Relaxed structures: Fm-3m CoSi2(111) on P4/nmm InBi(001)

12 cells of CoSi2(111) on 6 of InBi(001), with [10-1] along [120]; the film is strained by +2.0% and −4.8% in the plane and +1.6% along its normal. The learned potential PET-MAD placed the film on the substrate, for up to three pairs of terminations. DFT then relaxed up to 6 Å on each side of the interface, with the rest of the substrate held and the rest of the film rigid, and the same atoms of each slab alone.

The interface (36 Bi, 48 Co, 36 In and 96 Si atoms), relaxed in r2SCAN+rVV10:
216
Lattice="4.8673 9.7347 0 -9.7347 9.7347 0 0 0 40.32" pbc="T T F"
Bi 0.013 2.441 6.755
Bi -4.854 7.308 6.755
Bi 0.013 7.308 6.755
Bi -4.854 12.176 6.755
Bi 0.013 12.176 6.755
Bi -4.854 17.043 6.755
In 0.003 0.005 8.545
In -2.421 2.437 8.542
In -4.865 4.872 8.545
In 0.003 4.872 8.545
In -7.288 7.305 8.542
In -2.421 7.305 8.542
In 2.447 7.305 8.542
In -4.865 9.74 8.545
In 0.003 9.74 8.545
In -7.288 12.172 8.542
In -2.421 12.172 8.542
In -4.865 14.607 8.545
Bi -2.435 4.871 10.427
Bi 2.433 4.871 10.427
Bi -7.302 9.739 10.427
Bi -2.435 9.739 10.427
Bi 2.433 9.738 10.427
Bi -2.435 14.606 10.427
Bi 0 2.434 11.751
Bi -4.867 7.301 11.751
Bi 0 7.301 11.751
Bi -4.867 12.168 11.751
Bi 0 12.168 11.751
Bi -4.867 17.036 11.751
In 0 0 13.648
In -2.434 2.434 13.648
In -4.867 4.867 13.648
In 0 4.867 13.648
In -7.301 7.301 13.648
In -2.434 7.301 13.648
In 2.434 7.301 13.648
In -4.867 9.735 13.648
In 0 9.735 13.648
In -7.301 12.168 13.648
In -2.434 12.168 13.648
In -4.867 14.602 13.648
Bi -2.434 4.867 15.545
Bi 2.434 4.867 15.545
Bi -7.301 9.735 15.545
Bi -2.434 9.735 15.545
Bi 2.434 9.735 15.545
Bi -2.434 14.602 15.545
In -0.138 0.667 17.698
In -2.2 7.312 17.66
In -4.768 14.249 17.682
In -0.159 14.592 17.735
In -7.347 12.183 17.827
In 2.124 12.172 17.877
Bi 0.921 7.349 18.074
Bi -4.286 11.032 18.115
Bi -0.051 4.433 18.191
Bi -5.779 7.884 18.166
Bi -1.095 11.517 18.18
Bi -4.06 17.287 18.201
Bi -4.014 4.397 20.937
Bi -2.257 7.619 20.935
In 1.364 7.696 20.939
Bi 2.891 10.603 20.881
In -0.665 10.657 20.949
Bi -7.949 10.791 20.921
Bi -6.377 14.009 20.92
Bi -2.707 14.138 20.898
In -0.482 4.304 21.009
In -5.954 7.381 20.994
In -4.531 10.952 20.993
In -4.982 17.378 20.963
Si 1.483 3.198 22.947
Si 3.102 6.444 22.93
Si -0.565 6.476 22.935
Si -6.244 9.698 22.944
Si -2.58 9.691 22.948
Si -0.944 12.934 22.928
Si -2.993 16.171 22.911
Si -2.182 3.196 22.991
Si -4.179 6.439 22.979
Si 1.074 9.698 22.975
Si 4.743 9.695 22.982
Si -4.619 12.971 22.969
Co -4.017 4.295 23.641
Co -0.37 4.309 23.55
Co 1.247 7.542 23.567
Co -6.054 7.555 23.556
Co -8.081 10.805 23.641
Co -4.428 10.8 23.554
Co -0.785 10.801 23.572
Co 2.877 10.794 23.601
Co -6.468 14.049 23.628
Co -2.801 14.028 23.6
Co -4.826 17.28 23.572
Co -2.413 7.557 23.654
Si -0.203 2.165 24.46
Si -2.217 5.403 24.466
Si 1.417 5.404 24.453
Si -7.904 8.645 24.456
Si -0.613 8.648 24.459
Si 3.045 8.633 24.451
Si -4.266 8.658 24.457
Si -6.282 11.893 24.466
Si -2.633 11.887 24.453
Si 1.006 11.879 24.465
Si -4.659 15.141 24.456
Si -1.022 15.137 24.455
Si -4.019 4.3 25.941
Si -0.369 4.302 25.916
Si -6.05 7.544 25.912
Si -2.4 7.549 25.948
Si 1.252 7.545 25.913
Si -8.073 10.792 25.943
Si -4.426 10.793 25.915
Si -0.78 10.79 25.92
Si 2.878 10.787 25.927
Si -6.454 14.042 25.935
Si -2.801 14.034 25.923
Si -4.831 17.277 25.914
Co -0.193 2.162 26.724
Co -2.211 5.4 26.728
Co 1.428 5.407 26.718
Co -7.894 8.64 26.72
Co -0.587 8.649 26.721
Co 3.056 8.642 26.715
Co -4.256 8.653 26.722
Co -6.267 11.896 26.725
Co -2.623 11.889 26.717
Co 1.026 11.883 26.726
Co -4.647 15.141 26.721
Co -1.002 15.141 26.719
Si -0.009 0.014 27.544
Si -2.037 3.259 27.546
Si 1.616 3.263 27.547
Si -4.065 6.505 27.548
Si 3.239 6.503 27.545
Si -2.442 9.747 27.544
Si 1.215 9.746 27.55
Si -6.097 9.754 27.547
Si -0.822 12.995 27.545
Si -0.41 6.509 27.55
Si -4.464 12.999 27.55
Si -2.843 16.239 27.551
Si -0.162 2.171 29.032
Si -2.19 5.416 29.032
Si 1.461 5.416 29.032
Si -7.868 8.661 29.032
Si -4.218 8.661 29.032
Si -0.567 8.661 29.032
Si 3.083 8.661 29.032
Si -6.246 11.906 29.032
Si -2.595 11.906 29.032
Si 1.055 11.906 29.032
Si -4.623 15.151 29.032
Si -0.973 15.151 29.032
Co -2.009 3.272 29.844
Co -4.037 6.517 29.844
Co -0.386 6.517 29.844
Co -9.715 9.762 29.844
Co -6.065 9.762 29.844
Co -2.414 9.762 29.844
Co 1.236 9.762 29.844
Co -8.093 13.007 29.844
Co -4.442 13.007 29.844
Co -0.792 13.007 29.844
Co -6.47 16.252 29.844
Co -2.82 16.252 29.844
Si -3.858 4.372 30.66
Si -0.208 4.372 30.66
Si -5.886 7.617 30.66
Si -2.236 7.617 30.66
Si 1.415 7.617 30.66
Si -7.914 10.862 30.66
Si -4.264 10.862 30.66
Si -0.613 10.862 30.66
Si 3.037 10.862 30.66
Si -6.292 14.107 30.66
Si -2.641 14.107 30.66
Si -4.669 17.351 30.66
Si -2.01 3.273 32.14
Si -4.038 6.518 32.14
Si -0.387 6.518 32.14
Si -9.716 9.763 32.14
Si -6.066 9.763 32.14
Si -2.415 9.763 32.14
Si 1.235 9.763 32.14
Si -8.094 13.008 32.14
Si -4.443 13.008 32.14
Si -0.793 13.008 32.14
Si -6.471 16.253 32.14
Si -2.821 16.253 32.14
Co -3.87 4.369 32.963
Co -0.219 4.369 32.963
Co -5.898 7.614 32.963
Co -2.247 7.613 32.963
Co 1.403 7.613 32.963
Co -7.926 10.858 32.963
Co -4.275 10.858 32.963
Co -0.625 10.858 32.963
Co 3.026 10.858 32.963
Co -6.303 14.103 32.963
Co -2.653 14.103 32.963
Co -4.681 17.348 32.963
Si -0.048 2.223 33.615
Si -2.076 5.468 33.615
Si 1.574 5.467 33.615
Si -7.755 8.712 33.615
Si -4.104 8.712 33.615
Si -0.454 8.712 33.615
Si 3.196 8.712 33.615
Si -6.133 11.957 33.615
Si -2.482 11.957 33.615
Si 1.168 11.957 33.615
Si -4.51 15.202 33.615
Si -0.86 15.202 33.615

The strained slab of Fm-3m CoSi2(111) alone (48 Co and 96 Si atoms), relaxed in r2SCAN+rVV10:
144
Lattice="4.8673 9.7347 0 -9.7347 9.7347 0 0 0 24" pbc="T T F"
Si -2.199 3.196 6.599
Si 1.451 3.196 6.599
Si -4.227 6.441 6.599
Si -0.577 6.441 6.599
Si 3.074 6.441 6.599
Si -6.255 9.685 6.599
Si -2.605 9.685 6.599
Si 1.046 9.685 6.599
Si 4.696 9.685 6.599
Si -4.633 12.93 6.599
Si -0.982 12.93 6.599
Si -3.01 16.175 6.599
Co -4.053 4.293 7.322
Co -0.403 4.293 7.322
Co -6.081 7.537 7.322
Co -2.43 7.537 7.322
Co 1.22 7.537 7.322
Co -8.109 10.782 7.322
Co -4.459 10.782 7.322
Co -0.808 10.782 7.322
Co 2.842 10.782 7.322
Co -6.487 14.027 7.322
Co -2.836 14.027 7.322
Co -4.864 17.272 7.322
Si -0.227 2.147 8.137
Si -2.255 5.392 8.137
Si 1.395 5.392 8.137
Si -7.934 8.637 8.137
Si -4.283 8.636 8.137
Si -0.633 8.636 8.137
Si 3.018 8.636 8.137
Si -6.311 11.881 8.137
Si -2.661 11.881 8.137
Si 0.99 11.881 8.137
Si -4.689 15.126 8.137
Si -1.038 15.126 8.137
Si -4.05 4.293 9.613
Si -0.399 4.293 9.613
Si -6.078 7.538 9.613
Si -2.427 7.538 9.613
Si 1.223 7.538 9.613
Si -8.106 10.783 9.613
Si -4.455 10.783 9.613
Si -0.805 10.783 9.613
Si 2.846 10.783 9.613
Si -6.483 14.028 9.613
Si -2.833 14.028 9.613
Si -4.861 17.273 9.613
Co -0.219 2.15 10.445
Co -2.247 5.395 10.445
Co 1.403 5.395 10.445
Co -7.926 8.639 10.445
Co -4.276 8.639 10.445
Co -0.625 8.639 10.445
Co 3.026 8.639 10.445
Co -6.304 11.884 10.445
Co -2.653 11.884 10.445
Co 0.997 11.884 10.445
Co -4.681 15.129 10.445
Co -1.031 15.129 10.445
Si -2.063 3.254 11.242
Si 1.588 3.254 11.242
Si -4.091 6.499 11.242
Si -0.44 6.499 11.242
Si 3.21 6.499 11.242
Si -6.119 9.744 11.242
Si -2.468 9.744 11.242
Si 1.182 9.744 11.242
Si 4.832 9.744 11.242
Si -4.497 12.989 11.242
Si -0.846 12.988 11.242
Si -2.874 16.233 11.242
Si -0.186 2.158 12.74
Si -2.214 5.403 12.74
Si 1.436 5.403 12.74
Si -7.893 8.648 12.74
Si -4.242 8.648 12.74
Si -0.592 8.648 12.74
Si 3.059 8.648 12.74
Si -6.27 11.893 12.74
Si -2.62 11.893 12.74
Si 1.03 11.893 12.74
Si -4.648 15.138 12.74
Si -0.998 15.138 12.74
Co -0.005 0.014 13.552
Co -2.033 3.259 13.552
Co 1.617 3.259 13.552
Co -4.061 6.504 13.552
Co -0.411 6.504 13.552
Co 3.24 6.504 13.552
Co -6.089 9.749 13.552
Co -2.439 9.749 13.552
Co 1.212 9.749 13.552
Co -4.467 12.994 13.552
Co -0.816 12.994 13.552
Co -2.845 16.239 13.552
Si -3.883 4.359 14.368
Si -0.232 4.359 14.368
Si -5.911 7.604 14.368
Si -2.26 7.604 14.368
Si 1.39 7.604 14.368
Si -7.939 10.849 14.368
Si -4.288 10.849 14.368
Si -0.638 10.849 14.368
Si 3.013 10.849 14.368
Si -6.317 14.094 14.368
Si -2.666 14.094 14.368
Si -4.694 17.338 14.368
Si -0.006 0.016 15.848
Si -2.034 3.26 15.848
Si 1.616 3.26 15.848
Si -4.062 6.505 15.848
Si -0.412 6.505 15.848
Si 3.238 6.505 15.848
Si -6.09 9.75 15.848
Si -2.44 9.75 15.848
Si 1.211 9.75 15.848
Si -4.468 12.995 15.848
Si -0.818 12.995 15.848
Si -2.846 16.24 15.848
Co -3.894 4.356 16.671
Co -0.244 4.356 16.671
Co -5.923 7.6 16.671
Co -2.272 7.6 16.671
Co 1.378 7.6 16.671
Co -7.951 10.845 16.671
Co -4.3 10.845 16.671
Co -0.65 10.845 16.671
Co 3.001 10.845 16.671
Co -6.328 14.09 16.671
Co -2.678 14.09 16.671
Co -4.706 17.335 16.671
Si -0.073 2.209 17.323
Si -2.101 5.454 17.323
Si 1.549 5.454 17.323
Si -7.78 8.699 17.323
Si -4.129 8.699 17.323
Si -0.479 8.699 17.323
Si 3.172 8.699 17.323
Si -6.157 11.944 17.323
Si -2.507 11.944 17.323
Si 1.144 11.944 17.323
Si -4.535 15.189 17.323
Si -0.884 15.189 17.323
